Relaxed structures: F-43m GaSb(110) on Fd-3m Si(110)

3 cells of GaSb(110) on 4 of Si(110), with [1-1-2] along [1-10]; the film is strained by +2.6% and +2.6% in the plane and −1.3% along its normal. The learned potential PET-MAD placed the film on the substrate, for up to three pairs of terminations. DFT then relaxed up to 6 Å on each side of the interface, with the rest of the substrate held and the rest of the film rigid, and the same atoms of each slab alone.

The interface (33 Ga, 8 H, 33 Sb and 96 Si atoms), relaxed in r2SCAN+rVV10:
170
Lattice="7.6806 0 0 0 10.862 0 0 0 60.48" pbc="T T F"
H 0.008 2.223 7.289
H 3.848 2.223 7.289
H 1.932 4.58 7.289
H 5.772 4.58 7.289
H 0.008 7.654 7.289
H 3.848 7.654 7.289
H 1.932 10.011 7.289
H 5.772 10.011 7.289
Si 1.927 0.02 8.505
Si 5.768 0.02 8.505
Si 0.008 1.355 8.506
Si 3.849 1.355 8.506
Si 1.927 5.451 8.505
Si 5.768 5.451 8.505
Si 0.008 6.786 8.506
Si 3.849 6.786 8.506
Si 0.006 2.723 10.405
Si 3.846 2.723 10.405
Si 1.927 4.077 10.404
Si 5.767 4.077 10.404
Si 0.006 8.154 10.405
Si 3.846 8.154 10.405
Si 1.927 9.508 10.404
Si 5.767 9.508 10.404
Si 1.922 0.004 12.319
Si 5.763 0.004 12.319
Si 0.004 1.359 12.318
Si 3.844 1.359 12.318
Si 1.922 5.435 12.319
Si 5.763 5.435 12.319
Si 0.004 6.79 12.318
Si 3.844 6.79 12.318
Si 0 2.716 14.232
Si 3.84 2.716 14.232
Si 1.92 4.073 14.232
Si 5.76 4.073 14.232
Si 0 8.146 14.232
Si 3.84 8.146 14.232
Si 1.92 9.504 14.232
Si 5.76 9.504 14.232
Si 1.92 0 16.153
Si 5.76 0 16.153
Si 0 1.358 16.153
Si 3.84 1.358 16.153
Si 1.92 5.431 16.153
Si 5.76 5.431 16.153
Si 0 6.789 16.153
Si 3.84 6.789 16.153
Si 0 2.716 18.073
Si 3.84 2.716 18.073
Si 1.92 4.073 18.073
Si 5.76 4.073 18.073
Si 0 8.146 18.073
Si 3.84 8.146 18.073
Si 1.92 9.504 18.073
Si 5.76 9.504 18.073
Si 1.92 0 19.993
Si 5.76 0 19.993
Si 0 1.358 19.993
Si 3.84 1.358 19.993
Si 1.92 5.431 19.993
Si 5.76 5.431 19.993
Si 0 6.789 19.993
Si 3.84 6.789 19.993
Si 0 2.716 21.913
Si 3.84 2.716 21.913
Si 1.92 4.073 21.913
Si 5.76 4.073 21.913
Si 0 8.146 21.913
Si 3.84 8.146 21.913
Si 1.92 9.504 21.913
Si 5.76 9.504 21.913
Si 1.92 0 23.833
Si 5.76 0 23.833
Si 0 1.358 23.833
Si 3.84 1.358 23.833
Si 1.92 5.431 23.833
Si 5.76 5.431 23.833
Si 0 6.789 23.833
Si 3.84 6.789 23.833
Si 0.041 2.776 25.722
Si 3.846 2.778 25.719
Si 1.876 9.434 25.718
Si 5.748 9.449 25.707
Si 5.783 4.111 25.786
Si 1.945 4.15 25.79
Si 3.818 8.108 25.783
Si 7.645 8.067 25.805
Si 5.781 0.054 27.497
Si 3.8 1.29 27.505
Si 7.677 1.392 27.582
Si 1.905 10.834 27.571
Si 5.703 5.389 27.79
Si 1.932 5.463 27.78
Si 7.668 6.771 27.828
Si 3.881 6.856 27.799
Si 3.516 2.405 29.516
Si 1.703 3.897 29.54
Si 6.023 9.834 29.51
Si 7.433 2.565 29.611
Si 5.465 3.808 29.581
Si 0.172 8.361 29.599
Si 2.188 9.598 29.55
Si 4.161 8.343 29.66
Ga 7.029 0.67 31.096
Sb 2.334 0.659 31.336
Ga 2.365 4.418 31.758
Ga 4.883 7.452 31.785
Sb 4.965 4.825 31.894
Sb 7.361 8.344 32.107
Sb 6.16 0.946 33.628
Ga 3.634 10.854 33.649
Ga 6.168 3.584 33.896
Ga 1.079 7.145 33.917
Sb 3.536 8.186 33.893
Sb 1.016 4.497 33.964
Ga 7.464 0.039 35.841
Sb 2.356 0.904 35.847
Ga 4.924 7.288 35.941
Ga 2.408 3.567 35.994
Sb 4.884 4.592 35.962
Sb 7.443 8.197 35.954
Ga 3.632 0.009 38.046
Sb 6.167 0.931 38.046
Ga 6.193 3.629 38.046
Sb 1.047 4.551 38.046
Ga 1.072 7.25 38.046
Sb 3.607 8.172 38.046
Ga 7.473 0.009 40.178
Sb 2.327 0.931 40.178
Ga 2.352 3.629 40.178
Sb 4.887 4.551 40.178
Ga 4.913 7.25 40.178
Sb 7.447 8.172 40.178
Ga 3.632 0.009 42.31
Sb 6.167 0.931 42.31
Ga 6.193 3.629 42.31
Sb 1.047 4.551 42.31
Ga 1.072 7.25 42.31
Sb 3.607 8.172 42.31
Ga 7.473 0.009 44.443
Sb 2.327 0.931 44.443
Ga 2.352 3.629 44.443
Sb 4.887 4.551 44.443
Ga 4.913 7.25 44.443
Sb 7.447 8.172 44.443
Ga 3.632 0.009 46.575
Sb 6.167 0.931 46.575
Ga 6.193 3.629 46.575
Sb 1.047 4.551 46.575
Ga 1.072 7.25 46.575
Sb 3.607 8.172 46.575
Ga 7.481 0.005 48.703
Sb 2.342 0.923 48.717
Ga 2.36 3.626 48.703
Sb 4.902 4.543 48.717
Ga 4.92 7.246 48.703
Sb 7.462 8.164 48.717
Sb 6.145 0.949 50.823
Sb 1.025 4.569 50.823
Sb 3.585 8.19 50.823
Ga 3.613 0.025 50.911
Ga 6.173 3.645 50.911
Ga 1.052 7.266 50.911
Ga 2.711 3.361 52.442
Ga 5.271 6.982 52.442
Ga 0.151 10.602 52.442
Sb 2.469 0.819 53.191
Sb 5.029 4.439 53.191
Sb 7.589 8.06 53.191

The strained slab of F-43m GaSb(110) alone (33 Ga and 33 Sb atoms), relaxed in r2SCAN+rVV10:
66
Lattice="7.6806 0 0 0 10.862 0 0 0 35.84" pbc="T T F"
Sb 2.452 0.855 7.06
Sb 5.013 4.475 7.06
Sb 7.573 8.096 7.059
Ga 2.699 3.396 7.801
Ga 5.258 7.017 7.801
Ga 0.137 10.637 7.802
Ga 3.591 0.05 9.338
Ga 6.152 3.671 9.339
Ga 1.031 7.291 9.338
Sb 6.123 0.976 9.414
Sb 1.004 4.597 9.414
Sb 3.563 8.218 9.414
Ga 7.466 0.03 11.533
Sb 2.33 0.949 11.514
Ga 2.346 3.651 11.533
Sb 4.891 4.57 11.514
Ga 4.906 7.272 11.533
Sb 7.451 8.19 11.514
Ga 3.622 0.033 13.656
Sb 6.157 0.956 13.656
Ga 6.182 3.654 13.656
Sb 1.036 4.576 13.656
Ga 1.062 7.275 13.656
Sb 3.597 8.197 13.656
Ga 7.462 0.033 15.788
Sb 2.317 0.956 15.788
Ga 2.342 3.654 15.788
Sb 4.877 4.576 15.788
Ga 4.902 7.275 15.788
Sb 7.437 8.197 15.788
Ga 3.622 0.033 17.921
Sb 6.157 0.956 17.92
Ga 6.182 3.654 17.921
Sb 1.036 4.576 17.92
Ga 1.062 7.275 17.921
Sb 3.597 8.197 17.92
Ga 7.462 0.033 20.053
Sb 2.317 0.956 20.053
Ga 2.342 3.654 20.053
Sb 4.877 4.576 20.053
Ga 4.902 7.275 20.053
Sb 7.437 8.197 20.053
Ga 3.622 0.033 22.185
Sb 6.157 0.956 22.185
Ga 6.182 3.654 22.185
Sb 1.036 4.576 22.185
Ga 1.062 7.275 22.185
Sb 3.597 8.197 22.185
Ga 7.47 0.03 24.313
Sb 2.331 0.947 24.328
Ga 2.35 3.65 24.313
Sb 4.891 4.568 24.328
Ga 4.91 7.271 24.313
Sb 7.452 8.189 24.328
Sb 6.135 0.974 26.433
Sb 1.014 4.594 26.433
Sb 3.575 8.215 26.433
Ga 3.602 0.05 26.521
Ga 6.162 3.67 26.521
Ga 1.042 7.291 26.521
Ga 2.7 3.386 28.052
Ga 5.261 7.006 28.052
Ga 0.14 10.627 28.052
Sb 2.458 0.843 28.801
Sb 5.019 4.464 28.801
Sb 7.579 8.085 28.801
